Relaxed point defects in BaTiTeO6 (P-31c)

Each is one defect in a periodic cell, named by the atoms that it adds and removes. Nearby atoms may have rearranged, and its site needn't be the most stable one. Unless it was free, the lattice is the bulk crystal's, which may come from another functional.

Ti in place of one O atom (Ba8O47Te8Ti9, charge +5, atomic moments summing to 0.8 μB), loosely relaxed in r2SCAN:
72
Lattice="10.4658 0 0 5.2329 9.0636 0 0 0 11.4913" pbc="T T T"
Ba 5.255 0.179 0.049
Ba 10.426 0.019 0.062
Ba 2.617 4.409 0.116
Ba 7.881 4.475 0.145
O 12.639 9.056 1.742
O 1.99 0.119 1.791
O 6.873 6.267 1.794
O 9.586 7.36 1.771
O 4.077 1.865 1.879
O 9.375 1.983 1.857
O 6.694 2.675 1.919
O 4.623 4.592 1.933
O 12.167 6.218 1.931
O 4.336 7.313 1.864
O 11.998 2.889 1.999
O 9.861 4.632 1.959
Ti 7.914 7.633 2.736
Te 7.843 1.491 2.776
Te 5.338 6.076 2.945
Te 10.526 6.13 2.937
Ti 13.172 7.518 2.936
Te 2.518 1.559 2.975
Ti 5.076 3.096 3.046
Ti 10.464 3.132 3.114
O 3.102 0.07 3.979
O 9.015 6.563 4.018
O 6.411 7.24 4.006
O 11.574 7.332 4.029
O 8.36 0.195 4.088
O 11.395 1.745 4.079
O 3.523 2.776 4.103
O 5.836 4.568 4.063
O 3.825 6.464 4.095
O 6.198 1.681 4.232
O 10.939 4.65 4.158
O 8.617 2.711 4.285
Ti 7.495 1.731 5.525
Ba 13.164 4.744 5.748
Ba 7.948 5.101 5.796
Ba 10.057 8.708 5.78
Ba 5.373 8.769 5.837
O 7.656 0.299 6.743
O 7.035 2.734 7.017
O 4.8 4.465 7.427
O 14.46 6.985 7.447
O 6.718 6.582 7.497
O 2.223 0.079 7.571
O 4.496 1.687 7.579
O 1.858 2.907 7.584
O 9.818 4.408 7.709
O 9.331 7.181 7.733
O 11.842 5.943 7.777
O 9.658 1.783 7.968
Ti 7.935 1.215 8.321
Te 5.403 3.071 8.524
Te 10.807 3.109 8.627
Ti 5.211 6.056 8.614
Ti 2.858 1.524 8.712
Te 12.949 7.209 8.719
Te 7.749 7.629 8.745
Ti 10.247 5.98 8.968
O 6.616 1.934 9.469
O 6.077 4.54 9.535
O 13.562 8.975 9.542
O 6.107 7.457 9.692
O 1.209 1.896 9.805
O 3.975 2.753 9.756
O 3.62 6.175 9.807
O 8.422 9.062 9.839
O 8.589 6.329 9.888
O 11.413 7.068 9.994
O 10.637 4.323 10.072

Ti in place of one Ba atom (Ba7O48Te8Ti9, charge +2), loosely relaxed in r2SCAN:
72
Lattice="10.4658 0 0 5.2329 9.0636 0 0 0 11.4913" pbc="T T T"
Ti 11.037 1.238 0.588
O 11.936 2.652 1.535
O 1.821 0.179 1.613
O 9.536 1.669 1.599
O 7.265 0.016 1.704
O 4.126 1.783 1.655
O 6.907 2.747 1.69
O 4.712 4.588 1.704
O 12.036 6.303 1.714
O 9.899 4.569 1.789
O 6.831 6.283 1.812
O 4.271 7.316 1.765
O 9.427 7.262 1.752
Te 2.651 1.531 2.817
Te 7.799 1.465 2.782
Ti 5.262 3.063 2.763
Te 5.231 6.064 2.845
Te 10.494 6.079 2.827
Ti 13.129 7.541 2.779
Ti 10.442 3.115 2.947
Ti 7.861 7.453 2.917
O 3.198 0.032 3.806
O 8.828 2.737 3.804
O 3.593 2.813 3.845
O 8.446 0.056 3.882
O 1.085 1.817 3.874
O 6.254 1.753 3.866
O 5.797 4.547 3.907
O 11.116 4.578 3.924
O 3.653 6.272 3.931
O 11.472 7.296 3.91
O 8.911 6.257 3.957
O 6.235 7.287 3.966
Ba 10.536 9.031 5.75
Ba 2.702 4.517 5.82
Ba 7.742 4.507 5.82
Ba 15.632 9.006 5.822
O 2.032 0.016 7.539
O 4.233 1.777 7.484
O 6.841 2.628 7.509
O 4.802 4.453 7.451
O 12.025 6.235 7.483
O 6.843 6.376 7.458
O 14.617 7.213 7.476
O 9.404 7.295 7.5
O 12.531 8.946 7.503
O 9.811 4.378 7.634
O 9.551 1.624 7.782
O 11.973 2.727 7.926
Ti 2.764 1.491 8.609
Te 5.311 3.009 8.594
Ti 5.269 6.044 8.643
Ti 10.407 5.99 8.57
Te 13.062 7.445 8.589
Te 7.828 7.57 8.6
Ti 7.83 1.352 8.741
Te 10.333 2.986 8.855
O 3.597 6.175 9.61
O 6.185 1.715 9.708
O 3.731 2.778 9.692
O 5.871 4.484 9.678
O 8.842 6.36 9.692
O 11.514 7.155 9.697
O 6.276 7.296 9.688
O 8.45 9.04 9.7
O 8.733 2.748 9.837
O 13.549 8.897 9.759
O 10.902 4.48 9.871
O 11.256 1.766 10.349
Ba 2.678 4.616 11.404
Ba 10.525 8.935 11.394
Ba 7.833 4.688 11.457

Ti in place of one Ba atom (Ba7O48Te8Ti9, charge +1, atomic moments summing to 0.9 μB), loosely relaxed in r2SCAN:
72
Lattice="10.4658 0 0 5.2329 9.0636 0 0 0 11.4913" pbc="T T T"
Ti 11.091 1.289 0.532
O 11.838 2.742 1.391
O 1.757 0.204 1.532
O 9.566 1.627 1.623
O 11.924 6.344 1.714
O 4.12 7.11 1.717
O 9.349 7.354 1.74
O 4.325 1.718 1.763
O 6.988 2.691 1.753
O 4.681 4.449 1.786
O 9.781 4.634 1.782
O 6.734 6.259 1.763
O 12.528 9.037 1.756
Te 7.918 1.404 2.809
Ti 10.459 3.155 2.847
Te 10.382 6.136 2.824
Ti 7.729 7.494 2.819
Te 2.735 1.572 2.895
Ti 5.374 2.972 2.874
Te 5.166 5.98 2.851
Ti 13.079 7.48 2.853
O 8.919 2.689 3.825
O 11.605 2.053 3.943
O 5.881 4.552 3.928
O 11.03 4.656 3.898
O 8.779 6.302 3.906
O 6.109 7.307 3.893
O 11.377 7.349 3.914
O 13.799 9.028 3.878
O 8.262 9.052 3.879
O 6.42 1.697 3.963
O 3.586 6.158 3.951
O 3.829 2.642 4.07
Ba 0.074 0.036 5.784
Ba 5.191 0.041 5.766
Ba 2.554 4.396 5.811
Ba 7.833 4.461 5.786
O 12.052 6.292 7.44
O 6.85 6.359 7.406
O 14.636 7.339 7.446
O 6.799 2.698 7.539
O 4.694 4.454 7.459
O 9.425 7.28 7.508
O 12.457 9.028 7.512
O 4.215 1.729 7.629
O 9.918 4.376 7.573
O 7.309 9.061 7.59
O 9.512 1.676 7.71
O 1.546 2.652 7.803
Ti 5.24 6.07 8.545
Te 13.06 7.523 8.543
Te 5.245 3.026 8.622
Ti 10.458 5.979 8.571
Te 7.844 7.516 8.598
Ti 7.825 1.432 8.728
Ti 2.69 1.451 8.808
Te 10.422 2.964 8.794
O 14.056 6.242 9.548
O 8.838 6.245 9.645
O 5.793 4.532 9.664
O 6.284 7.241 9.661
O 11.525 7.181 9.674
O 13.541 8.961 9.733
O 6.222 1.823 9.771
O 3.688 2.791 9.773
O 8.848 2.754 9.836
O 11.02 4.467 9.797
O 8.462 8.951 9.767
O 11.423 1.719 10.142
Ba 7.741 4.615 11.444
Ba 13.194 4.77 11.444
Ba 10.612 8.971 11.423

Ti in place of one Te atom (Ba8O48Te7Ti9, charge -2), relaxed in r2SCAN:
72
Lattice="10.4658 0 0 5.2329 9.0636 0 0 0 11.4913" pbc="T T T"
Ba 0.101 0.02 0.092
Ba 5.163 0.077 0.093
Ba 2.588 4.436 0.092
Ba 7.847 4.532 0.077
O 4.148 1.919 1.698
O 11.963 2.636 1.699
O 7.436 9.049 1.7
O 7.271 0.022 1.779
O 9.427 1.698 1.798
O 6.871 2.737 1.767
O 4.614 4.582 1.795
O 9.888 4.579 1.771
O 6.791 6.278 1.768
O 12.042 6.279 1.782
O 4.236 7.285 1.777
O 9.515 7.315 1.801
Ti 2.613 1.515 2.866
Te 7.844 1.524 2.87
Ti 5.129 2.969 2.87
Ti 10.56 2.959 2.871
Te 5.252 6.04 2.868
Te 10.454 6.031 2.872
Ti 13.083 7.55 2.871
Ti 7.857 7.674 2.875
O 6.262 1.707 3.942
O 11.085 4.571 3.946
O 6.195 7.323 3.94
O 8.414 0.026 3.967
O 11.544 1.903 4.036
O 3.722 2.652 4.033
O 8.821 2.739 3.97
O 5.815 4.587 3.968
O 3.668 6.293 3.966
O 8.914 6.275 3.974
O 11.468 7.274 3.968
O 8.278 9.05 4.04
Ba 5.144 0.012 5.652
Ba 0.057 0.073 5.651
Ba 2.647 4.448 5.651
Ba 7.852 4.53 5.667
O 4.237 1.79 7.524
O 9.47 1.786 7.525
O 6.806 2.778 7.526
O 12.03 2.771 7.523
O 4.66 4.502 7.525
O 9.891 4.505 7.525
O 6.856 6.309 7.527
O 12.101 6.296 7.533
O 9.419 7.308 7.526
O 14.663 7.331 7.532
O 7.284 9.03 7.523
O 12.485 9.032 7.533
Ti 2.616 1.51 8.614
Ti 7.851 1.499 8.619
Te 5.241 3.024 8.617
Te 10.458 3.027 8.616
Ti 5.221 6.047 8.617
Ti 10.476 6.05 8.62
Te 7.848 7.543 8.617
Te 13.083 7.554 8.617
O 6.23 1.783 9.709
O 11.464 1.795 9.708
O 3.67 2.769 9.708
O 8.895 2.782 9.708
O 5.807 4.503 9.71
O 11.04 4.505 9.708
O 8.844 6.315 9.71
O 14.061 6.293 9.701
O 6.277 7.309 9.708
O 11.502 7.337 9.701
O 8.41 9.033 9.709
O 13.686 9.032 9.7

Ti in place of one Te atom (Ba8O48Te7Ti9, charge -1, atomic moments summing to 0.9 μB), loosely relaxed in r2SCAN:
72
Lattice="10.4658 0 0 5.2329 9.0636 0 0 0 11.4913" pbc="T T T"
Ba 7.851 4.535 0.038
Ba 0.072 0.013 0.053
Ba 5.184 0.045 0.051
Ba 2.594 4.469 0.053
O 4.159 1.901 1.733
O 11.973 2.645 1.724
O 7.423 9.038 1.718
O 7.269 0.023 1.778
O 9.422 1.71 1.793
O 6.875 2.739 1.768
O 4.619 4.578 1.799
O 9.888 4.584 1.768
O 6.789 6.272 1.771
O 12.043 6.284 1.779
O 4.237 7.286 1.779
O 9.51 7.313 1.803
Ti 2.606 1.503 2.867
Te 7.845 1.513 2.87
Ti 5.16 2.988 2.874
Ti 10.533 2.981 2.862
Te 5.243 6.045 2.871
Te 10.461 6.037 2.872
Ti 13.081 7.549 2.871
Ti 7.859 7.64 2.879
O 6.264 1.715 3.943
O 11.082 4.568 3.941
O 6.201 7.314 3.945
O 8.418 0.028 3.966
O 11.527 1.894 4.012
O 3.71 2.665 3.998
O 8.817 2.742 3.967
O 5.817 4.589 3.97
O 3.666 6.293 3.968
O 8.916 6.273 3.974
O 11.47 7.274 3.97
O 8.287 9.049 4.018
Ba 0.04 0.048 5.691
Ba 5.171 0.001 5.689
Ba 2.63 4.483 5.691
Ba 7.853 4.536 5.705
O 4.235 1.792 7.521
O 9.47 1.788 7.523
O 6.805 2.776 7.524
O 12.03 2.769 7.521
O 4.662 4.502 7.523
O 9.898 4.505 7.523
O 6.853 6.315 7.524
O 12.098 6.303 7.53
O 9.417 7.305 7.524
O 14.661 7.327 7.53
O 7.287 9.032 7.521
O 12.49 9.033 7.531
Ti 2.617 1.511 8.614
Ti 7.851 1.502 8.619
Te 5.24 3.023 8.616
Te 10.461 3.026 8.617
Ti 5.224 6.045 8.617
Ti 10.475 6.05 8.619
Te 7.848 7.545 8.617
Te 13.083 7.554 8.617
O 6.232 1.785 9.71
O 11.468 1.798 9.712
O 3.672 2.767 9.711
O 8.898 2.778 9.711
O 5.803 4.503 9.71
O 11.037 4.506 9.71
O 8.847 6.32 9.712
O 14.063 6.297 9.701
O 6.279 7.306 9.709
O 11.505 7.332 9.704
O 8.408 9.033 9.712
O 13.682 9.032 9.702

Te in place of one O atom (Ba8O47Te9Ti8, charge +2), loosely relaxed in r2SCAN:
72
Lattice="10.4658 0 0 5.2329 9.0636 0 0 0 11.4913" pbc="T T T"
Ba 10.424 0.159 0.034
Ba 8.03 4.656 0.03
Ba 10.527 8.896 0.058
O 4.034 1.705 1.656
O 6.807 2.765 1.691
O 4.515 4.56 1.715
O 6.746 6.211 1.74
O 11.957 2.704 1.818
O 9.461 7.187 1.786
O 7.186 9.013 1.756
O 7.404 0.004 1.855
O 9.397 1.782 1.942
O 9.944 4.545 1.891
O 12.071 6.29 1.887
O 4.252 7.339 1.88
Ti 5.108 2.964 2.695
Te 2.517 1.449 2.829
Te 7.756 1.584 2.848
Te 5.179 5.964 2.841
Ti 7.811 7.459 2.77
Ti 10.439 3.027 3.045
Te 10.483 6.031 2.978
Ti 13.075 7.528 2.974
O 6.087 1.63 3.756
O 3.569 2.622 3.911
O 5.675 4.433 3.897
O 8.231 9.012 3.94
O 0.997 1.728 4.023
O 3.668 6.299 4.017
O 8.898 6.317 4.001
O 6.297 7.034 3.986
O 11.432 7.336 4.019
O 8.655 2.788 4.09
O 11.052 4.565 4.088
O 8.307 0.154 4.255
Ba 4.874 0.033 5.679
Ba 2.809 4.439 5.745
Ba 5.752 8.765 5.72
Ba 7.662 4.816 5.755
Te 7.977 1.262 6.076
O 9.997 4.545 7.318
O 5.042 4.581 7.429
O 12.153 6.238 7.421
O 12.437 9.002 7.378
O 1.676 2.766 7.5
O 6.865 6.607 7.483
O 9.437 7.332 7.474
O 14.709 7.364 7.475
O 2.261 0.139 7.564
O 4.475 1.906 7.551
O 7.244 2.824 7.87
Ti 10.457 6.01 8.418
Te 10.548 3.006 8.531
Te 13.115 7.463 8.513
Te 5.408 3.138 8.64
Ti 5.348 6.147 8.677
Te 7.947 7.689 8.661
Ti 2.767 1.658 8.754
Ti 7.873 1.594 9.299
O 3.775 3.053 9.637
O 3.649 6.229 9.6
O 11.551 7.293 9.578
O 13.705 8.912 9.641
O 10.842 4.495 9.676
O 6.01 4.614 9.705
O 8.895 6.38 9.662
O 6.346 7.448 9.727
O 3.345 0.069 9.757
O 1.256 1.96 9.829
O 6.137 1.832 9.907
O 8.864 2.379 10.455
Ba 12.904 4.478 11.463

Te in place of one O atom (Ba8O47Te9Ti8, charge +4), loosely relaxed in r2SCAN:
72
Lattice="10.4658 0 0 5.2329 9.0636 0 0 0 11.4913" pbc="T T T"
Ba 7.953 4.545 0.022
Ba 10.414 0.019 0.106
Ba 12.949 4.603 0.054
Ba 10.504 8.985 0.165
O 6.769 2.741 1.669
O 6.758 6.157 1.726
O 4.101 1.629 1.782
O 9.365 1.919 1.789
O 1.623 2.65 1.8
O 4.521 4.5 1.754
O 10.014 4.559 1.809
O 9.499 7.185 1.807
O 7.226 8.958 1.806
O 12.662 9.051 1.781
O 12.103 6.323 1.893
O 4.258 7.276 1.862
Te 7.78 1.557 2.747
Ti 5.104 2.939 2.787
Te 5.194 5.93 2.841
Ti 7.858 7.39 2.783
Te 2.567 1.359 2.907
Ti 10.576 3.032 2.881
Te 10.523 6.022 2.969
Ti 13.11 7.535 2.991
O 6.235 1.719 3.846
O 0.987 1.652 3.968
O 3.585 2.569 3.998
O 5.624 4.416 3.953
O 11.152 4.528 4
O 8.929 6.195 3.987
O 3.705 6.317 4.036
O 6.359 6.927 3.989
O 11.473 7.319 4.039
O 8.308 8.927 4.012
O 8.407 0.221 4.084
O 8.855 2.738 4.095
Ba 5.132 0.114 5.736
Te 8.642 1.579 5.748
Ba 2.759 4.457 5.729
Ba 7.5 4.8 5.74
Ba 5.935 8.644 5.71
O 9.469 3.271 6.997
O 1.571 2.558 7.398
O 12.198 6.495 7.512
O 9.476 7.265 7.499
O 2.335 0.023 7.573
O 4.293 1.979 7.602
O 4.736 4.754 7.582
O 6.873 6.5 7.602
O 7.274 0.198 7.663
O 14.791 7.644 7.685
O 6.806 2.949 7.807
Te 10.545 2.869 8.496
Ti 10.615 6.294 8.623
Ti 2.759 1.538 8.713
Te 5.162 3.28 8.72
Te 7.967 7.61 8.715
Te 13.169 7.712 8.651
Ti 5.289 6.244 8.787
Ti 7.52 1.597 9.012
O 10.958 4.518 9.215
O 9.007 2.621 9.581
O 1.035 1.782 9.707
O 3.543 3.034 9.693
O 8.969 6.347 9.729
O 11.536 7.422 9.725
O 3.362 0.043 9.766
O 14.08 6.454 9.762
O 6.418 7.432 9.831
O 8.295 0.063 9.894
O 5.772 4.692 9.854
O 6.029 1.975 9.983

Te in place of one O atom (Ba8O47Te9Ti8, charge +6), loosely relaxed in r2SCAN:
72
Lattice="10.4658 0 0 5.2329 9.0636 0 0 0 11.4913" pbc="T T T"
Ba 10.315 0.071 0.128
Ba 7.99 4.411 0.053
Ba 12.858 4.66 0.14
Ba 5.278 0.135 0.173
O 6.587 2.676 1.641
O 6.786 6.137 1.699
O 7.468 0.032 1.825
O 9.231 2.123 1.833
O 4.447 4.503 1.795
O 10.042 4.717 1.79
O 4.268 7.278 1.849
O 3.979 1.603 1.9
O 12.009 2.688 1.868
O 9.556 7.377 1.851
O 7.069 9.004 1.884
O 12.159 6.4 1.959
Ti 7.845 7.437 2.721
Te 7.679 1.623 2.776
Te 5.212 5.931 2.816
Ti 4.976 2.947 2.851
Ti 10.528 3.199 2.862
Te 2.427 1.378 3.016
Te 10.551 6.168 2.993
Ti 13.171 7.6 3.042
O 6.2 1.788 3.928
O 5.578 4.429 3.97
O 11.142 4.635 3.995
O 8.954 6.315 3.991
O 6.42 6.879 3.958
O 8.471 0.434 4.15
O 11.26 1.738 4.056
O 3.462 2.598 4.075
O 3.806 6.462 4.095
O 11.54 7.417 4.086
O 8.16 8.948 4.09
O 8.758 2.985 4.191
Te 9.157 1.84 5.638
Ba 5.051 0.11 5.721
Ba 2.762 4.603 5.711
Ba 7.508 4.902 5.692
Ba 5.873 8.379 5.751
O 7.564 2.11 6.638
O 9.866 3.519 6.736
O 4.255 7.18 7.543
O 12.421 8.796 7.463
O 1.788 2.84 7.571
O 5.01 4.526 7.555
O 2.187 0.035 7.679
O 4.277 1.916 7.719
O 12.086 6.129 7.732
O 6.927 6.456 7.698
O 9.488 7.396 7.718
Ti 7.648 1.318 8.441
Te 10.612 3.041 8.444
Te 13.163 7.452 8.598
Ti 2.658 1.503 8.782
Ti 5.336 6.151 8.848
Te 7.911 7.634 8.838
Te 5.009 3.213 8.884
Ti 10.536 6.351 8.87
O 8.897 2.59 9.048
O 8.54 0.005 9.475
O 6.283 1.959 9.505
O 10.724 4.537 9.501
O 11.38 1.808 9.654
O 3.649 6.322 9.798
O 3.231 0.055 9.91
O 5.762 4.581 9.947
O 8.872 6.391 9.906
O 6.291 7.438 9.856
O 11.629 7.428 9.864
O 3.573 2.844 9.992

Te in place of one O atom (Ba8O47Te9Ti8, charge +3, atomic moments summing to 0.7 μB), loosely relaxed in r2SCAN:
72
Lattice="10.4658 0 0 5.2329 9.0636 0 0 0 11.4913" pbc="T T T"
Ba 10.419 0.144 0.023
Ba 8.019 4.641 0.021
Ba 10.53 8.921 0.051
O 4.097 1.66 1.747
O 6.772 2.751 1.748
O 6.718 6.189 1.736
O 7.197 9.017 1.744
O 12.014 2.709 1.842
O 4.481 4.531 1.791
O 9.461 7.182 1.755
O 7.382 0.022 1.933
O 9.397 1.811 1.928
O 9.961 4.537 1.869
O 12.077 6.29 1.886
O 4.237 7.331 1.89
Ti 7.805 7.445 2.725
Ti 5.1 2.981 2.787
Te 2.536 1.422 2.856
Te 7.783 1.611 2.864
Te 5.169 5.97 2.869
Ti 10.489 3.039 3.032
Te 10.473 6.031 2.957
Ti 13.062 7.504 2.983
O 5.669 4.456 3.949
O 8.221 8.972 3.946
O 0.997 1.71 4.021
O 6.209 1.712 3.954
O 3.583 2.579 3.974
O 3.665 6.319 4.048
O 8.89 6.307 3.97
O 6.305 7.043 3.979
O 11.419 7.334 4.011
O 8.706 2.782 4.123
O 11.061 4.573 4.072
O 8.331 0.172 4.338
Ba 5.782 8.747 5.732
Ba 10.069 9.048 5.694
Ba 2.786 4.436 5.76
Ba 7.673 4.88 5.767
Te 8.038 1.311 5.996
O 7.321 0.054 7.32
O 9.987 4.534 7.313
O 4.997 4.597 7.423
O 12.134 6.29 7.389
O 4.445 1.905 7.522
O 1.674 2.746 7.484
O 6.838 6.615 7.495
O 9.41 7.295 7.465
O 14.704 7.377 7.482
O 2.277 0.12 7.562
O 7.173 2.795 7.744
Ti 10.451 5.999 8.418
Te 10.54 2.979 8.515
Te 13.118 7.459 8.514
Te 5.369 3.142 8.607
Ti 2.754 1.647 8.738
Ti 5.339 6.142 8.687
Te 7.941 7.677 8.677
Ti 7.847 1.593 9.204
O 11.536 7.329 9.548
O 3.757 3.039 9.629
O 10.866 4.476 9.646
O 3.635 6.235 9.608
O 13.683 8.929 9.619
O 6.013 4.593 9.679
O 8.903 6.37 9.668
O 3.336 0.064 9.762
O 6.135 1.828 9.847
O 1.223 1.928 9.808
O 6.349 7.423 9.753
O 8.863 2.433 10.317
Ba 12.905 4.48 11.457

Te in place of one O atom (Ba8O47Te9Ti8, charge +5, atomic moments summing to 0.8 μB), loosely relaxed in r2SCAN:
72
Lattice="10.4658 0 0 5.2329 9.0636 0 0 0 11.4913" pbc="T T T"
Ba 10.42 0.085 0.085
Ba 5.232 0.211 0.134
Ba 2.701 4.499 0.056
Ba 7.888 4.473 0.069
O 3.99 1.911 1.727
O 6.699 2.653 1.68
O 6.894 6.303 1.727
O 1.992 0.112 1.765
O 4.691 4.605 1.765
O 4.331 7.319 1.842
O 9.609 7.371 1.821
O 12.685 9.008 1.817
O 9.316 1.957 1.939
O 11.938 2.881 1.894
O 12.147 6.199 1.948
O 9.831 4.655 1.962
Ti 7.915 7.628 2.723
Te 7.712 1.518 2.79
Te 5.346 6.043 2.847
Te 2.504 1.589 2.902
Ti 5.102 3.049 2.862
Ti 13.17 7.463 2.95
Ti 10.44 3.13 3.045
Te 10.517 6.121 2.989
O 6.11 1.578 3.84
O 5.845 4.505 3.921
O 3.044 0.1 3.961
O 11.41 1.803 4.034
O 3.539 2.805 3.979
O 3.831 6.359 4.026
O 8.994 6.557 4.049
O 6.417 7.157 3.967
O 11.592 7.305 4.073
O 8.403 0.205 4.219
O 10.919 4.623 4.17
O 8.511 2.708 4.306
Ba 2.734 4.689 5.74
Ba 7.736 5.04 5.682
Ba 5.694 8.836 5.735
Te 7.75 1.469 5.772
Ba 10.058 8.788 5.755
O 9.193 1.666 6.96
O 1.776 2.708 7.405
O 14.629 7.32 7.444
O 7.185 0.027 7.517
O 4.467 1.802 7.528
O 7.002 2.908 7.526
O 4.781 4.589 7.49
O 7.577 9.043 7.526
O 11.98 6.374 7.597
O 6.808 6.483 7.58
O 9.393 7.056 7.634
Te 13.116 7.575 8.542
Ti 2.875 1.506 8.628
Te 10.733 2.972 8.596
Te 5.351 3.142 8.571
Ti 5.234 6.118 8.695
Ti 7.885 1.527 8.775
Te 7.861 7.575 8.751
Ti 10.539 6.308 8.958
O 11.074 4.577 9.533
O 9.11 2.651 9.626
O 13.79 9.05 9.591
O 1.2 1.821 9.718
O 6.359 1.91 9.727
O 3.808 2.844 9.676
O 5.906 4.593 9.697
O 14.042 6.342 9.676
O 3.308 0 9.761
O 6.258 7.427 9.769
O 11.585 7.536 9.807
O 8.86 6.386 9.905

Te in place of one Ba atom (Ba7O48Te9Ti8, charge +2), loosely relaxed in r2SCAN:
72
Lattice="10.4658 0 0 5.2329 9.0636 0 0 0 11.4913" pbc="T T T"
Te 10.47 0.016 0.712
O 4.091 1.77 1.645
O 4.721 4.647 1.645
O 1.677 0.067 1.724
O 9.588 1.428 1.73
O 6.899 2.664 1.654
O 12.021 2.785 1.739
O 6.878 6.324 1.738
O 4.46 7.601 1.73
O 12.521 9.026 1.735
O 9.911 4.543 1.774
O 12.057 6.307 1.764
O 9.458 7.275 1.765
Ti 5.235 3.026 2.698
Te 7.77 1.436 2.83
Te 2.591 1.622 2.819
Te 5.352 6.016 2.82
Te 10.479 6.044 2.82
Ti 10.497 3.09 2.939
Ti 7.91 7.494 2.935
Ti 13.022 7.546 2.924
O 3.188 0.078 3.747
O 6.2 1.736 3.85
O 8.816 2.717 3.759
O 3.636 2.829 3.844
O 5.869 4.508 3.846
O 3.72 6.285 3.752
O 11.083 4.586 3.949
O 11.439 7.302 3.943
O 8.362 0.022 3.977
O 1.076 1.814 3.978
O 8.914 6.257 3.955
O 6.283 7.232 3.973
Ba 5.256 0.063 5.86
Ba 2.663 4.46 5.868
Ba 7.766 4.531 5.868
Ba 5.237 9.044 5.88
O 4.171 1.843 7.501
O 6.795 2.674 7.497
O 4.759 4.527 7.491
O 9.864 4.462 7.531
O 12.099 6.289 7.528
O 6.845 6.382 7.543
O 9.406 7.32 7.516
O 2.047 0.007 7.567
O 9.459 1.738 7.587
O 11.993 2.764 7.581
O 14.661 7.289 7.568
O 12.526 8.989 7.567
Te 5.242 3.019 8.581
Ti 10.45 6.025 8.561
Ti 7.843 1.449 8.708
Ti 2.588 1.537 8.72
Te 10.428 2.993 8.674
Ti 5.269 6.061 8.71
Te 13.096 7.513 8.661
Te 7.85 7.59 8.651
O 6.2 1.778 9.707
O 3.684 2.809 9.706
O 8.848 2.765 9.742
O 5.839 4.479 9.697
O 10.944 4.506 9.737
O 3.619 6.253 9.726
O 8.873 6.363 9.712
O 11.525 7.221 9.725
O 8.455 9.062 9.733
O 11.457 1.812 9.821
O 6.309 7.304 9.793
O 13.615 8.988 9.807
Ba 13.002 4.503 11.376
Ba 7.878 4.596 11.377
Ba 10.529 9.01 11.375

Te in place of one Ba atom (Ba7O48Te9Ti8, charge +1, atomic moments summing to 0.9 μB), loosely relaxed in r2SCAN:
72
Lattice="10.4658 0 0 5.2329 9.0636 0 0 0 11.4913" pbc="T T T"
Te 5.231 9.062 0.754
O 1.669 0.053 1.731
O 9.582 1.418 1.729
O 4.11 1.75 1.671
O 6.901 2.686 1.677
O 9.951 4.474 1.719
O 4.693 4.628 1.675
O 6.839 6.29 1.749
O 12.079 6.372 1.715
O 9.369 7.258 1.709
O 4.44 7.588 1.731
O 12.064 2.777 1.755
O 12.487 9.056 1.756
Ti 5.235 3.02 2.714
Te 2.598 1.602 2.848
Te 5.325 6.012 2.85
Te 10.468 6.038 2.805
Te 7.779 1.444 2.851
Ti 10.502 3.095 2.931
Ti 7.902 7.48 2.923
Ti 12.998 7.541 2.926
O 3.215 0.06 3.759
O 8.812 2.737 3.773
O 3.689 6.258 3.774
O 6.211 1.75 3.878
O 3.645 2.808 3.877
O 5.848 4.502 3.875
O 8.392 0.05 3.986
O 1.087 1.764 3.988
O 11.048 4.53 3.984
O 8.869 6.287 3.978
O 6.23 7.237 3.985
O 11.483 7.295 3.981
Ba 5.265 0.055 5.825
Ba 2.658 4.48 5.826
Ba 7.784 4.525 5.828
Ba 5.232 9.056 5.838
O 4.18 1.832 7.502
O 6.796 2.69 7.501
O 4.745 4.527 7.498
O 9.875 4.48 7.514
O 12.112 6.307 7.513
O 6.86 6.362 7.548
O 9.411 7.332 7.511
O 2.033 0 7.571
O 9.461 1.754 7.575
O 12.001 2.769 7.557
O 4.214 7.299 7.57
O 12.544 9.003 7.552
Ti 10.464 6.041 8.545
Te 5.24 3.018 8.582
Te 7.855 7.587 8.649
Ti 2.587 1.538 8.706
Ti 7.849 1.464 8.707
Te 10.436 3.008 8.653
Ti 5.274 6.055 8.705
Te 13.109 7.526 8.651
O 3.227 0.001 9.724
O 6.196 1.769 9.702
O 3.678 2.814 9.7
O 8.853 2.794 9.724
O 5.841 4.475 9.7
O 10.971 4.52 9.711
O 3.618 6.26 9.722
O 8.891 6.365 9.706
O 11.531 7.245 9.706
O 11.46 1.829 9.797
O 6.321 7.289 9.792
O 13.625 9.003 9.794
Ba 12.998 4.506 11.402
Ba 7.881 4.616 11.402
Ba 10.525 8.996 11.402
